Relaxed crystal structures

Ce6NbO12 (R-3), relaxed in r2SCAN:
{"group": "R-3", "cell": {"a": 10.148, "c": 9.707}, "sites": [["Ce", "18f", 0.0486, 0.2569, 0.6528], ["Nb", "3a", 0, 0, 0], ["O", "18f", 0.0356, 0.2251, 0.4019], ["O", "18f", 0.0399, 0.1868, 0.892]]}

Ce6WO12 (R-3), relaxed in r2SCAN:
{"group": "R-3", "cell": {"a": 10.152, "c": 9.706}, "sites": [["Ce", "18f", 0.0485, 0.2562, 0.6527], ["W", "3a", 0, 0, 0], ["O", "18f", 0.0362, 0.2258, 0.4025], ["O", "18f", 0.0407, 0.1845, 0.8944]]}
